Relaxed structures from a DFT study of the aqueous cleavage of the Sc-N bond of Sc(OH)2(H2O)-NHSc(OH)2(H2O) (a cluster model of ScN) by HF2⁻; 3 further explicit waters

They can include metastable forms and fragments. Learned potentials proposed many of the starting structures.

The reactants' complex (2 F, 16 H, 1 N, 9 O and 2 Sc atoms, charge -1, singlet), relaxed in B3LYP-D4 in a continuum of water:
30
pbc="F F F"
O 2.284 -0.902 -1.466
Sc 1.002 0.503 -2.121
O -0.281 -1.147 -2.805
O 1.213 1.437 -3.823
N -0.769 0.922 -0.933
Sc -1.185 -0.523 0.704
O -0.645 1.146 2.117
O 1.052 -0.909 0.925
O -1.241 -1.727 2.602
F -0.913 -0.02 4.367
F 1.882 1.493 1.568
O 2.053 1.969 -0.881
O -1.21 -2.084 -0.617
O -3.137 -0.196 0.835
H 3.201 -0.661 -1.275
H 0.147 -1.838 -3.333
H 1.535 -1.075 0.068
H 2.008 1.575 -4.356
H -1.602 0.918 -1.531
H -0.72 0.807 3.062
H 1.473 -0.072 1.257
H -1.132 -1.099 3.41
H -2.066 -2.215 2.745
H 2.001 1.818 0.13
H 1.855 2.906 -1.033
H 0.305 1.41 1.988
H -2.053 -2.542 -0.744
H -0.727 1.866 -0.538
H -0.685 -1.611 -1.976
H -3.645 -0.149 1.655

The products' complex (2 F, 16 H, 1 N, 9 O and 2 Sc atoms, charge -1, singlet), relaxed in B3LYP-D4 in a continuum of water:
30
pbc="F F F"
O -1.624 0.621 -1.294
Sc 0.355 0.814 -1.764
O 0.745 0.927 -3.677
O 0.307 -1.397 -1.569
N 2.371 0.494 -0.711
Sc 0.021 -1.245 2.193
O -1.029 -1.219 3.875
O -0.701 -2.347 0.619
O -1.301 0.369 1.35
F 1.243 -2.665 2.772
F 1.478 0.112 2.052
O 0.343 2.579 1.589
O -2.986 -1.712 -0.795
O 0.446 2.723 -1.11
H -2.169 1.416 -1.386
H 0.419 0.309 -4.346
H -0.077 -1.804 -0.714
H 1.113 -1.896 -1.768
H 2.989 1.307 -0.771
H 2.185 0.337 0.29
H -0.528 -3.299 0.652
H -1.49 0.399 0.367
H -0.894 1.252 1.527
H -1.812 -0.655 3.933
H 0.942 1.835 1.802
H 0.412 2.679 0.598
H -2.252 -2.057 -0.231
H -2.612 -0.844 -1.082
H 1.198 3.278 -1.36
H 2.908 -0.311 -1.043

An intermediate (2 F, 16 H, 1 N, 9 O and 2 Sc atoms, charge -1, singlet), relaxed in B3LYP-D4 in a continuum of water:
30
pbc="F F F"
O 1.709 -2.459 0.364
Sc -0.25 -2.103 0.683
O -1.58 -3.414 1.267
O 0.333 -1.413 2.687
N -0.918 -0.078 0.4
Sc 0.752 1.47 0.215
O 1.356 0.811 2.066
O -0.62 2.917 0.694
O 0.083 1.681 -1.942
F 0.53 -0.663 -2.924
F 2.239 2.75 -0.047
O -0.542 -2.404 -1.474
O -2.36 2.789 -1.29
O 2.023 -0.103 -0.831
H 2.296 -2.609 1.118
H -1.481 -4.316 1.6
H -0.378 -1.274 3.33
H 0.787 -0.488 2.534
H -1.476 0.239 1.198
H 2.245 0.995 2.399
H -0.28 3.815 0.81
H -0.847 2.004 -1.958
H 0.124 0.813 -2.432
H -2.516 3.671 -1.657
H -0.134 -1.707 -2.098
H -1.448 -2.556 -1.781
H -1.771 2.932 -0.486
H -1.532 0.02 -0.413
H 1.599 -0.347 -1.695
H 2.056 -0.975 -0.339

An intermediate (2 F, 16 H, 1 N, 9 O and 2 Sc atoms, charge -1, singlet), relaxed in B3LYP-D4 in a continuum of water:
30
pbc="F F F"
O -0.156 2 -0.671
Sc -1.523 0.961 0.482
O -2.464 2.255 1.63
O -2.272 -1.028 1.2
N 0.265 0.152 1.469
Sc 1.372 -1.49 0.403
O 3.097 -0.022 0.414
O -0.412 -2.529 0.235
O 0.854 -0.348 -1.504
F 1.998 -2.322 2.064
F 2.486 -2.635 -0.771
O 2.308 2.504 0.111
O -1.483 -1.668 -2.138
O -2.727 0.516 -1.115
H -0.489 2.567 -1.381
H -2.029 2.811 2.292
H -3.127 -1.285 0.823
H -1.598 -1.719 0.867
H 0.015 -0.236 2.383
H 2.86 0.942 0.277
H -0.424 -3.471 0.458
H 0.541 0.58 -1.31
H 0.074 -0.788 -1.924
H 3.794 -0.219 -0.23
H 1.363 2.383 -0.217
H 2.77 2.976 -0.598
H -1.189 -2.118 -1.307
H -2.009 -0.886 -1.809
H -2.795 1.192 -1.805
H 0.901 0.927 1.676
